Relaxed structures: R-3m Bi4Se3(0001) on P3221 SiO2(10-10)

7 cells of Bi4Se3(0001) on 4 of SiO2(10-10), with [5-4-10] along [0001]; the film is strained by −0.5% and −4.8% in the plane and +4.8% along its normal. The learned potential PET-MAD placed the film on the substrate, for up to three pairs of terminations. DFT then relaxed up to 6 Å on each side of the interface, with the rest of the substrate held and the rest of the film rigid, and the same atoms of each slab alone.

The interface (28 Bi, 120 O, 21 Se and 60 Si atoms), relaxed in r2SCAN+rVV10:
229
Lattice="0 10.7655 0 -9.748 -5.3827 0 0 0 48" pbc="T T F"
O -5.275 -0.878 6.762
O -5.275 4.505 6.762
O -0.401 4.505 6.762
O -0.401 9.888 6.762
Si -4.905 -1.629 8.013
Si -4.905 3.753 8.013
Si -0.031 3.753 8.013
Si -0.031 9.136 8.013
O -5.613 -2.964 8.555
O -5.613 2.419 8.555
O -0.739 2.419 8.555
O -0.739 7.802 8.555
O -8.673 -1.187 9.109
O -3.799 -1.187 9.109
O -8.673 4.196 9.109
O -3.799 4.196 9.109
O -7.62 -4.205 9.699
O -7.62 1.178 9.699
O -2.746 1.178 9.699
O -2.746 6.56 9.699
Si -6.153 1.794 9.945
Si -1.279 1.794 9.945
Si -6.153 7.177 9.945
Si -1.279 7.177 9.945
Si -8.588 -0.003 10.221
Si -3.714 -0.002 10.221
Si -8.588 5.38 10.221
Si -3.714 5.38 10.221
O -5.193 0.599 10.451
O -0.319 0.599 10.451
O -5.193 5.982 10.451
O -0.319 5.982 10.451
O -6.186 -2.411 11.047
O -6.186 2.972 11.047
O -1.312 2.972 11.047
O -1.312 8.355 11.047
O -8.052 -0.623 11.604
O -3.178 -0.623 11.604
O -8.052 4.76 11.604
O -3.178 4.76 11.604
Si -7.129 -1.804 12.208
Si -7.129 3.578 12.208
Si -2.255 3.579 12.208
Si -2.255 8.961 12.208
O -8.072 -2.987 12.772
O -8.072 2.396 12.772
O -3.198 2.396 12.772
O -3.198 7.778 12.772
O -6.204 -1.19 13.372
O -6.204 4.193 13.372
O -1.33 4.193 13.372
O -1.33 9.575 13.372
O -5.219 1.19 13.941
O -0.345 1.19 13.941
O -5.219 6.573 13.941
O -0.345 6.573 13.941
Si -8.616 -3.588 14.167
Si -8.616 1.794 14.167
Si -3.742 1.794 14.167
Si -3.742 7.177 14.167
Si -6.179 0 14.467
Si -1.305 0 14.467
Si -6.179 5.383 14.467
Si -1.305 5.383 14.467
O -7.656 0.604 14.693
O -2.782 0.604 14.693
O -7.656 5.987 14.693
O -2.782 5.987 14.693
O -8.641 -2.398 15.261
O -8.641 2.984 15.261
O -3.767 2.984 15.261
O -3.767 8.367 15.261
O -5.636 -0.604 15.859
O -5.636 4.779 15.859
O -0.762 4.779 15.859
O -0.762 10.161 15.859
Si -9.575 -1.794 16.427
Si -4.701 -1.794 16.427
Si -9.575 3.589 16.427
Si -4.701 3.589 16.427
O -5.636 -2.984 16.995
O -5.636 2.398 16.995
O -0.762 2.398 16.995
O -0.762 7.781 16.995
O -8.641 -1.19 17.593
O -3.767 -1.19 17.593
O -8.641 4.193 17.593
O -3.767 4.193 17.593
O -7.656 -4.193 18.162
O -7.656 1.19 18.162
O -2.782 1.19 18.162
O -2.782 6.573 18.162
Si -6.179 1.794 18.388
Si -1.305 1.794 18.388
Si -6.179 7.177 18.388
Si -1.305 7.177 18.388
Si -8.616 0 18.688
Si -3.742 0 18.688
Si -8.616 5.383 18.688
Si -3.742 5.383 18.688
O -5.219 0.604 18.914
O -0.345 0.604 18.914
O -5.219 5.987 18.914
O -0.345 5.987 18.914
O -6.204 -2.398 19.482
O -6.204 2.984 19.482
O -1.33 2.984 19.482
O -1.33 8.367 19.482
O -8.073 -0.604 20.08
O -3.199 -0.604 20.08
O -8.073 4.779 20.08
O -3.199 4.779 20.08
Si -7.138 -1.794 20.648
Si -7.138 3.588 20.648
Si -2.264 3.588 20.648
Si -2.264 8.971 20.648
O -8.073 -2.984 21.216
O -8.073 2.398 21.216
O -3.199 2.398 21.216
O -3.199 7.781 21.216
O -6.204 -1.19 21.814
O -6.204 4.193 21.814
O -1.33 4.193 21.814
O -1.33 9.575 21.814
O -5.219 1.19 22.383
O -0.345 1.19 22.383
O -5.219 6.573 22.383
O -0.345 6.573 22.383
Si -8.616 -3.588 22.609
Si -8.616 1.794 22.609
Si -3.742 1.794 22.609
Si -3.742 7.177 22.609
Si -6.173 -0.002 22.913
Si -1.3 0 22.909
Si -6.182 5.384 22.907
Si -1.31 5.397 22.895
O -7.651 0.605 23.139
O -2.779 0.602 23.12
O -7.661 5.983 23.128
O -2.794 5.973 23.116
O -8.577 -2.359 23.668
O -3.839 2.938 23.747
O -8.668 2.97 23.709
O -3.806 8.326 23.757
O -5.615 -0.598 24.31
O -5.654 4.772 24.306
O -0.725 4.831 24.279
O -0.742 10.167 24.301
Si -9.575 -1.779 24.789
Si -9.706 3.47 24.84
Si -4.764 -1.837 24.912
Si -4.839 3.499 24.882
O -0.831 2.388 25.128
O -0.989 7.681 25.216
O -5.783 -2.98 25.43
O -5.872 2.36 25.406
O -8.726 -1.263 26.072
O -8.802 3.888 26.136
O -3.915 4.022 26.118
O -3.889 -1.323 26.182
O -2.854 1.087 26.152
O -7.721 6.263 26.262
Si -1.422 1.76 26.475
O -2.924 6.458 26.509
Si -6.392 7.065 26.734
Si -1.507 7.283 26.735
O -7.681 1.019 26.915
Si -6.254 1.799 26.892
Si -8.78 5.269 26.945
Si -3.719 0.041 27.024
O -0.463 0.577 27.012
Si -3.895 5.331 27.048
Si -8.849 -0.06 27.146
O -0.521 6.023 27.165
O -5.174 0.657 27.286
O -5.368 5.921 27.287
O -1.505 2.906 27.595
O -1.566 8.487 27.715
O -6.76 -2.694 27.923
O -6.213 3.076 27.875
Se -2.714 0.082 29.16
Se -8.305 5.152 29.22
Se -8.983 -1.103 29.268
Se -3.454 4.669 29.278
Bi -1.657 2.59 29.641
Se -4.394 8.205 29.814
Bi -6.063 3.498 29.923
Bi -7.032 -3.031 29.991
Se -6.442 0.846 30.049
Se -0.663 7.466 30.041
Bi -3.023 6.639 31.615
Bi -0.35 9.767 31.551
Bi -4.494 -0.182 31.66
Bi -8.767 0.614 31.671
Se -8.095 3.006 33.062
Se -3.886 2.085 33.24
Se -9.47 -4.074 33.344
Se -6.629 -1.129 33.272
Se -5.269 5.899 33.284
Se -2.482 8.918 33.256
Se -1.17 5.02 33.358
Bi -4.817 -2.53 35.155
Bi -8.994 -1.76 35.155
Bi -2.031 0.546 35.155
Bi -6.209 1.315 35.155
Bi -3.424 4.391 35.155
Bi -7.602 5.16 35.155
Bi -0.639 7.467 35.155
Se -7.115 -3.262 36.714
Se -4.33 -0.186 36.714
Se -8.508 0.583 36.714
Se -1.545 2.89 36.714
Se -5.723 3.659 36.714
Se -2.938 6.735 36.714
Se -0.153 9.811 36.714
Bi -9.389 -3.963 39.472
Bi -6.603 -0.888 39.472
Bi -3.818 2.188 39.472
Bi -7.996 2.957 39.472
Bi -1.033 5.264 39.472
Bi -5.211 6.033 39.472
Bi -2.426 9.109 39.472
Bi -4.721 -2.388 41.282
Bi -8.899 -1.619 41.282
Bi -1.936 0.688 41.282
Bi -6.114 1.457 41.282
Bi -3.329 4.533 41.282
Bi -7.506 5.302 41.282
Bi -0.544 7.609 41.282

The strained slab of R-3m Bi4Se3(0001) alone (28 Bi and 21 Se atoms), relaxed in r2SCAN+rVV10:
49
Lattice="0 10.7655 0 -9.748 -5.3827 0 0 0 25.6" pbc="T T F"
Se -4.871 -2.629 7.061
Se -9.049 -1.86 7.061
Se -2.086 0.447 7.061
Se -6.264 1.216 7.061
Se -3.479 4.292 7.061
Se -7.656 5.061 7.061
Se -0.694 7.368 7.061
Bi -7.179 -3.379 8.589
Bi -4.393 -0.303 8.589
Bi -8.571 0.466 8.589
Bi -1.608 2.772 8.589
Bi -5.786 3.541 8.589
Bi -3.001 6.617 8.589
Bi -0.216 9.693 8.589
Se -9.47 -4.101 10.523
Se -6.685 -1.025 10.523
Se -3.9 2.051 10.523
Se -8.077 2.82 10.523
Se -1.115 5.127 10.523
Se -5.292 5.896 10.523
Se -2.507 8.972 10.523
Bi -4.811 -2.536 12.412
Bi -8.989 -1.767 12.412
Bi -2.026 0.54 12.412
Bi -6.203 1.309 12.412
Bi -3.418 4.385 12.412
Bi -7.596 5.154 12.412
Bi -0.633 7.461 12.412
Se -7.11 -3.268 13.971
Se -4.325 -0.192 13.971
Se -8.502 0.577 13.971
Se -1.539 2.884 13.971
Se -5.717 3.653 13.971
Se -2.932 6.729 13.971
Se -0.147 9.805 13.971
Bi -9.383 -3.97 16.73
Bi -6.598 -0.894 16.73
Bi -3.812 2.182 16.73
Bi -7.99 2.951 16.73
Bi -1.027 5.258 16.73
Bi -5.205 6.027 16.73
Bi -2.42 9.103 16.73
Bi -4.716 -2.394 18.539
Bi -8.893 -1.625 18.539
Bi -1.93 0.682 18.539
Bi -6.108 1.451 18.539
Bi -3.323 4.527 18.539
Bi -7.501 5.296 18.539
Bi -0.538 7.603 18.539

The interface (28 Bi, 120 O, 21 Se and 60 Si atoms), relaxed in r2SCAN+rVV10:
229
Lattice="0 10.7655 0 -9.748 -5.3827 0 0 0 48" pbc="T T F"
O -5.275 -0.878 6.598
O -5.275 4.505 6.598
O -0.401 4.505 6.598
O -0.401 9.888 6.598
Si -4.905 -1.629 7.849
Si -4.905 3.753 7.849
Si -0.031 3.753 7.849
Si -0.031 9.136 7.849
O -5.613 -2.964 8.391
O -5.613 2.419 8.391
O -0.739 2.419 8.391
O -0.739 7.802 8.391
O -8.673 -1.187 8.945
O -3.799 -1.187 8.945
O -8.673 4.196 8.945
O -3.799 4.196 8.945
O -7.62 -4.205 9.535
O -7.62 1.178 9.535
O -2.746 1.178 9.535
O -2.746 6.56 9.535
Si -6.153 1.794 9.781
Si -1.279 1.794 9.781
Si -6.153 7.177 9.781
Si -1.279 7.177 9.781
Si -8.588 -0.003 10.057
Si -3.714 -0.002 10.057
Si -8.588 5.38 10.057
Si -3.714 5.38 10.057
O -5.193 0.599 10.287
O -0.319 0.599 10.287
O -5.193 5.982 10.287
O -0.319 5.982 10.287
O -6.186 -2.411 10.883
O -6.186 2.972 10.883
O -1.312 2.972 10.883
O -1.312 8.355 10.883
O -8.052 -0.623 11.44
O -3.178 -0.623 11.44
O -8.052 4.76 11.44
O -3.178 4.76 11.44
Si -7.129 -1.804 12.044
Si -7.129 3.578 12.044
Si -2.255 3.579 12.044
Si -2.255 8.961 12.044
O -8.072 -2.987 12.608
O -8.072 2.396 12.608
O -3.198 2.396 12.608
O -3.198 7.778 12.608
O -6.204 -1.19 13.209
O -6.204 4.193 13.209
O -1.33 4.193 13.209
O -1.33 9.575 13.209
O -5.219 1.19 13.777
O -0.345 1.19 13.777
O -5.219 6.573 13.777
O -0.345 6.573 13.777
Si -8.616 -3.588 14.003
Si -8.616 1.794 14.003
Si -3.742 1.794 14.003
Si -3.742 7.177 14.003
Si -6.179 0 14.303
Si -1.305 0 14.303
Si -6.179 5.383 14.303
Si -1.305 5.383 14.303
O -7.656 0.604 14.529
O -2.782 0.604 14.529
O -7.656 5.987 14.529
O -2.782 5.987 14.529
O -8.641 -2.398 15.097
O -8.641 2.984 15.097
O -3.767 2.984 15.097
O -3.767 8.367 15.097
O -5.636 -0.604 15.695
O -5.636 4.779 15.695
O -0.762 4.779 15.695
O -0.762 10.161 15.695
Si -9.575 -1.794 16.263
Si -4.701 -1.794 16.263
Si -9.575 3.589 16.263
Si -4.701 3.589 16.263
O -5.636 -2.984 16.831
O -5.636 2.398 16.831
O -0.762 2.398 16.831
O -0.762 7.781 16.831
O -8.641 -1.19 17.43
O -3.767 -1.19 17.43
O -8.641 4.193 17.43
O -3.767 4.193 17.43
O -7.656 -4.193 17.998
O -7.656 1.19 17.998
O -2.782 1.19 17.998
O -2.782 6.573 17.998
Si -6.179 1.794 18.224
Si -1.305 1.794 18.224
Si -6.179 7.177 18.224
Si -1.305 7.177 18.224
Si -8.616 0 18.524
Si -3.742 0 18.524
Si -8.616 5.383 18.524
Si -3.742 5.383 18.524
O -5.219 0.604 18.75
O -0.345 0.604 18.75
O -5.219 5.987 18.75
O -0.345 5.987 18.75
O -6.204 -2.398 19.318
O -6.204 2.984 19.318
O -1.33 2.984 19.318
O -1.33 8.367 19.318
O -8.073 -0.604 19.916
O -3.199 -0.604 19.916
O -8.073 4.779 19.916
O -3.199 4.779 19.916
Si -7.138 -1.794 20.484
Si -7.138 3.588 20.484
Si -2.264 3.588 20.484
Si -2.264 8.971 20.484
O -8.073 -2.984 21.052
O -8.073 2.398 21.052
O -3.199 2.398 21.052
O -3.199 7.781 21.052
O -6.204 -1.19 21.651
O -6.204 4.193 21.651
O -1.33 4.193 21.651
O -1.33 9.575 21.651
O -5.219 1.19 22.219
O -0.345 1.19 22.219
O -5.219 6.573 22.219
O -0.345 6.573 22.219
Si -8.616 -3.588 22.445
Si -8.616 1.794 22.445
Si -3.742 1.794 22.445
Si -3.742 7.177 22.445
Si -6.173 -0.002 22.748
Si -6.183 5.388 22.74
Si -1.309 5.389 22.734
Si -1.295 -0.001 22.75
O -7.651 0.603 22.966
O -2.776 0.605 22.979
O -7.661 5.985 22.97
O -2.787 5.983 22.962
O -8.64 -2.384 23.512
O -3.78 2.987 23.528
O -8.675 2.935 23.593
O -3.768 8.351 23.567
O -5.606 -0.595 24.14
O -5.639 4.795 24.133
O -0.755 4.813 24.13
O -0.707 10.186 24.136
Si -9.588 -1.785 24.665
Si -4.713 -1.81 24.728
Si -4.733 3.579 24.681
Si -9.57 3.6 24.762
O -5.698 2.404 25.228
O -0.821 2.428 25.19
O -5.673 -2.969 25.295
O -0.856 7.918 25.397
O -8.596 -1.188 25.797
O -3.769 4.149 25.844
O -3.782 -1.209 25.934
O -8.563 4.138 25.925
O -7.704 -4.169 26.414
O -2.87 1.245 26.388
O -7.732 1.269 26.45
O -2.866 6.58 26.383
Si -1.342 1.792 26.583
Si -6.244 1.898 26.663
Si -6.221 7.22 26.711
Si -1.399 7.187 26.727
Si -8.642 0.005 26.893
Si -3.829 0.065 26.915
O -0.462 0.469 26.921
Si -3.791 5.353 26.922
Si -8.649 5.388 26.963
O -0.433 5.892 27.032
O -5.325 0.611 27.137
O -5.286 5.933 27.132
O -1.205 2.832 27.776
O -6.179 3.065 27.755
O -6.2 -2.456 27.879
O -1.442 8.091 28.061
Bi -7.932 -1.505 29.003
Bi -2.249 4.267 28.978
Bi -3.181 -0.321 29.564
Bi -8.463 6.061 29.596
Bi -0.22 7.496 29.78
Bi -6.457 2.608 29.875
Bi -4.498 6.729 30.095
Bi -3.633 2.345 30.883
Bi -0.731 10.064 31.273
Bi -7.329 -0.087 31.607
Bi -0.241 3.761 31.61
Bi -6.462 5.09 31.658
Bi -4.683 -1.63 31.886
Bi -2.006 6.301 31.968
Se -6.676 -2.868 34.484
Se -9.469 0.219 34.532
Se -5.302 0.982 34.517
Se -1.123 1.759 34.502
Se -8.123 4.033 34.519
Se -3.924 4.813 34.501
Se -2.499 8.665 34.51
Bi -8.563 -4.379 36.084
Bi -7.171 -0.534 36.084
Bi -2.993 0.235 36.084
Bi -5.778 3.311 36.084
Bi -1.6 4.08 36.084
Bi -4.386 7.156 36.084
Bi -0.208 7.925 36.084
Se -9.049 -2.038 37.955
Se -4.872 -1.269 37.955
Se -7.657 1.807 37.955
Se -3.479 2.575 37.955
Se -6.264 5.651 37.955
Se -2.086 6.42 37.955
Se -0.694 10.265 37.955
Bi -6.755 -2.772 39.908
Bi -9.54 0.304 39.908
Bi -5.363 1.073 39.908
Bi -1.185 1.841 39.908
Bi -8.148 4.148 39.908
Bi -3.97 4.917 39.908
Bi -2.577 8.762 39.908
Se -8.626 -4.285 41.436
Se -7.233 -0.44 41.436
Se -3.056 0.329 41.436
Se -5.841 3.405 41.436
Se -1.663 4.174 41.436
Se -4.448 7.25 41.436
Se -0.271 8.018 41.436

The strained slab of R-3m Bi4Se3(0001) alone (28 Bi and 21 Se atoms), relaxed in r2SCAN+rVV10:
49
Lattice="0 10.7655 0 -9.748 -5.3827 0 0 0 25.6" pbc="T T F"
Bi -8.343 -4.382 7.085
Bi -6.95 -0.537 7.085
Bi -2.772 0.232 7.085
Bi -9.735 2.539 7.085
Bi -5.557 3.308 7.085
Bi -1.38 4.076 7.085
Bi -4.165 7.153 7.085
Bi -8.813 -2.038 8.867
Bi -4.635 -1.269 8.867
Bi -7.42 1.807 8.867
Bi -3.243 2.575 8.867
Bi -6.028 5.652 8.867
Bi -1.85 6.42 8.867
Bi -0.458 10.266 8.867
Se -6.557 -2.739 11.617
Se -9.342 0.336 11.617
Se -5.165 1.105 11.617
Se -0.987 1.874 11.617
Se -7.95 4.181 11.617
Se -3.772 4.95 11.617
Se -2.38 8.795 11.617
Bi -8.422 -4.25 13.189
Bi -7.029 -0.405 13.189
Bi -2.851 0.364 13.189
Bi -5.636 3.44 13.189
Bi -1.459 4.209 13.189
Bi -4.244 7.285 13.189
Bi -0.066 8.054 13.189
Se -8.908 -1.909 15.059
Se -4.73 -1.14 15.059
Se -7.515 1.936 15.059
Se -3.337 2.704 15.059
Se -6.122 5.78 15.059
Se -1.945 6.549 15.059
Se -0.552 10.394 15.059
Bi -6.614 -2.643 17.012
Bi -9.399 0.432 17.012
Bi -5.221 1.202 17.012
Bi -1.043 1.97 17.012
Bi -8.006 4.277 17.012
Bi -3.828 5.046 17.012
Bi -2.436 8.891 17.012
Se -8.484 -4.156 18.54
Se -7.092 -0.311 18.54
Se -2.914 0.458 18.54
Se -5.699 3.534 18.54
Se -1.522 4.303 18.54
Se -4.307 7.379 18.54
Se -0.129 8.148 18.54

The interface (28 Bi, 120 O, 21 Se and 60 Si atoms), relaxed in r2SCAN+rVV10:
229
Lattice="0 10.7655 0 -9.748 -5.3827 0 0 0 48" pbc="T T F"
O -8.764 -1.437 7.28
O -3.89 -1.437 7.28
O -8.764 3.945 7.28
O -3.89 3.945 7.28
O -6.995 0.761 7.519
O -2.122 0.761 7.519
O -6.995 6.143 7.519
O -2.122 6.143 7.519
Si -8.28 -0.218 8.069
Si -3.406 -0.218 8.069
Si -8.28 5.165 8.069
Si -3.406 5.165 8.069
Si -5.91 1.584 8.287
Si -1.036 1.584 8.287
Si -5.91 6.967 8.287
Si -1.036 6.967 8.287
O -9.342 -4.351 8.376
O -9.342 1.032 8.376
O -4.468 1.032 8.376
O -4.468 6.415 8.376
O -6.19 -2.581 9.232
O -6.19 2.802 9.232
O -1.316 2.802 9.232
O -1.316 8.185 9.232
O -7.778 -0.52 9.634
O -2.904 -0.52 9.634
O -7.778 4.863 9.634
O -2.904 4.863 9.634
Si -7.112 -1.796 10.329
Si -7.112 3.586 10.329
Si -2.238 3.586 10.329
Si -2.238 8.969 10.329
O -8.122 -2.913 10.904
O -8.122 2.47 10.904
O -3.248 2.47 10.904
O -3.248 7.852 10.904
O -6.176 -1.223 11.515
O -6.176 4.16 11.515
O -1.302 4.16 11.515
O -1.302 9.543 11.515
O -5.216 1.18 12.038
O -0.342 1.18 12.038
O -5.216 6.563 12.038
O -0.342 6.563 12.038
Si -8.619 -3.581 12.284
Si -8.619 1.802 12.284
Si -3.745 1.802 12.284
Si -3.745 7.185 12.284
Si -6.179 0 12.584
Si -1.305 0 12.584
Si -6.179 5.383 12.584
Si -1.305 5.383 12.584
O -7.656 0.604 12.81
O -2.782 0.604 12.81
O -7.656 5.987 12.81
O -2.782 5.987 12.81
O -8.641 -2.398 13.379
O -8.641 2.984 13.379
O -3.767 2.984 13.379
O -3.767 8.367 13.379
O -5.636 -0.604 13.976
O -5.636 4.779 13.976
O -0.762 4.779 13.976
O -0.762 10.161 13.976
Si -9.575 -1.794 14.545
Si -4.701 -1.794 14.545
Si -9.575 3.589 14.545
Si -4.701 3.589 14.545
O -5.636 -2.984 15.113
O -5.636 2.398 15.113
O -0.762 2.398 15.113
O -0.762 7.781 15.113
O -8.641 -1.19 15.711
O -3.767 -1.19 15.711
O -8.641 4.193 15.711
O -3.767 4.193 15.711
O -7.656 -4.193 16.279
O -7.656 1.19 16.279
O -2.782 1.19 16.279
O -2.782 6.573 16.279
Si -6.179 1.794 16.505
Si -1.305 1.794 16.505
Si -6.179 7.177 16.505
Si -1.305 7.177 16.505
Si -8.616 0 16.805
Si -3.742 0 16.805
Si -8.616 5.383 16.805
Si -3.742 5.383 16.805
O -5.219 0.604 17.031
O -0.345 0.604 17.031
O -5.219 5.987 17.031
O -0.345 5.987 17.031
O -6.204 -2.398 17.6
O -6.204 2.984 17.6
O -1.33 2.984 17.6
O -1.33 8.367 17.6
O -8.073 -0.604 18.198
O -3.199 -0.604 18.198
O -8.073 4.779 18.198
O -3.199 4.779 18.198
Si -7.138 -1.794 18.766
Si -7.138 3.588 18.766
Si -2.264 3.588 18.766
Si -2.264 8.971 18.766
O -8.073 -2.984 19.334
O -8.073 2.398 19.334
O -3.199 2.398 19.334
O -3.199 7.781 19.334
O -6.204 -1.19 19.932
O -6.204 4.193 19.932
O -1.33 4.193 19.932
O -1.33 9.575 19.932
O -5.219 1.19 20.5
O -0.345 1.19 20.5
O -5.219 6.573 20.5
O -0.345 6.573 20.5
Si -8.616 -3.588 20.726
Si -8.616 1.794 20.726
Si -3.742 1.794 20.726
Si -3.742 7.177 20.726
Si -6.179 0 21.026
Si -1.305 0 21.026
Si -6.179 5.383 21.026
Si -1.305 5.383 21.026
O -7.656 0.604 21.252
O -2.782 0.604 21.252
O -7.656 5.987 21.252
O -2.782 5.987 21.252
O -8.641 -2.398 21.821
O -8.641 2.984 21.821
O -3.767 2.984 21.821
O -3.767 8.367 21.821
O -5.601 -0.586 22.416
O -5.643 4.776 22.419
O -0.765 4.77 22.416
O -0.742 10.199 22.424
Si -9.534 -1.76 22.995
Si -4.63 -1.733 23.019
Si -9.563 3.615 22.975
Si -4.696 3.595 22.989
O -5.616 2.377 23.541
O -0.756 7.784 23.464
O -5.564 -2.79 23.804
O -0.688 2.518 23.752
O -8.489 -1.115 24.028
O -3.578 -1.09 24.069
O -8.635 4.22 24.155
O -3.799 4.196 24.175
O -2.781 6.54 24.576
O -7.615 -4.128 24.725
O -7.579 1.171 24.799
O -2.696 1.284 24.833
Si -1.307 7.136 24.825
Si -6.084 1.742 24.94
Si -1.219 1.857 25.119
Si -6.162 7.25 25.114
Si -8.605 -0.008 25.187
Si -3.591 0.013 25.25
Si -8.544 5.421 25.236
Si -3.745 5.423 25.244
O -0.359 5.925 25.305
O -5.11 0.548 25.428
O -5.234 5.986 25.488
O -0.253 0.64 25.567
O -1.287 8.316 25.938
O -6.101 2.928 26.058
O -1.288 2.925 26.34
O -6.352 -2.483 26.36
O -8.301 -0.744 26.583
O -3.013 -0.634 26.62
O -7.906 4.797 26.598
O -3.169 4.768 26.597
Si -2.51 8.613 26.968
Si -7.263 3.403 27.07
O -3.577 7.522 27.141
Si -7.199 -1.586 27.404
O -8.36 2.264 27.37
Si -2.26 3.707 27.371
Se -6.055 0.144 28.404
O -3.065 2.809 28.394
O -7.799 -2.353 28.656
Se -0.93 4.98 28.785
Se -1.22 8.348 29.094
Se -6.322 3.567 29.196
Se -9.208 -4.685 29.359
Bi -8.296 1.569 29.365
Se -4.942 7.079 29.379
Se -3.165 0.118 29.593
Bi -9.198 -2.183 30.345
Bi -3.704 2.581 30.489
Bi -5.25 -1.192 30.839
Bi -2.607 6.487 30.795
Bi -6.722 5.769 31.042
Bi -1.047 -0.495 31.199
Se -1.556 2.063 32.502
Se -5.7 1.155 32.607
Se -7.2 -2.732 32.742
Se -4.441 4.928 32.735
Se -0.251 5.737 32.737
Se -3.124 8.651 32.727
Se -8.5 4.071 32.881
Bi -9.064 -4.266 34.606
Bi -7.672 -0.421 34.606
Bi -3.494 0.348 34.606
Bi -6.279 3.424 34.606
Bi -2.101 4.193 34.606
Bi -4.886 7.269 34.606
Bi -0.709 8.038 34.606
Se -9.55 -1.922 36.164
Se -5.373 -1.153 36.164
Se -1.195 -0.384 36.164
Se -8.158 1.923 36.164
Se -3.98 2.692 36.164
Se -6.765 5.768 36.164
Se -2.588 6.537 36.164
Bi -7.277 -2.624 38.923
Bi -5.885 1.221 38.923
Bi -1.707 1.99 38.923
Bi -8.67 4.297 38.923
Bi -4.492 5.066 38.923
Bi -0.314 5.835 38.923
Bi -3.1 8.911 38.923
Bi -9.159 -4.124 40.733
Bi -7.767 -0.279 40.733
Bi -3.589 0.49 40.733
Bi -6.374 3.566 40.733
Bi -2.196 4.335 40.733
Bi -4.982 7.41 40.733
Bi -0.804 8.18 40.733
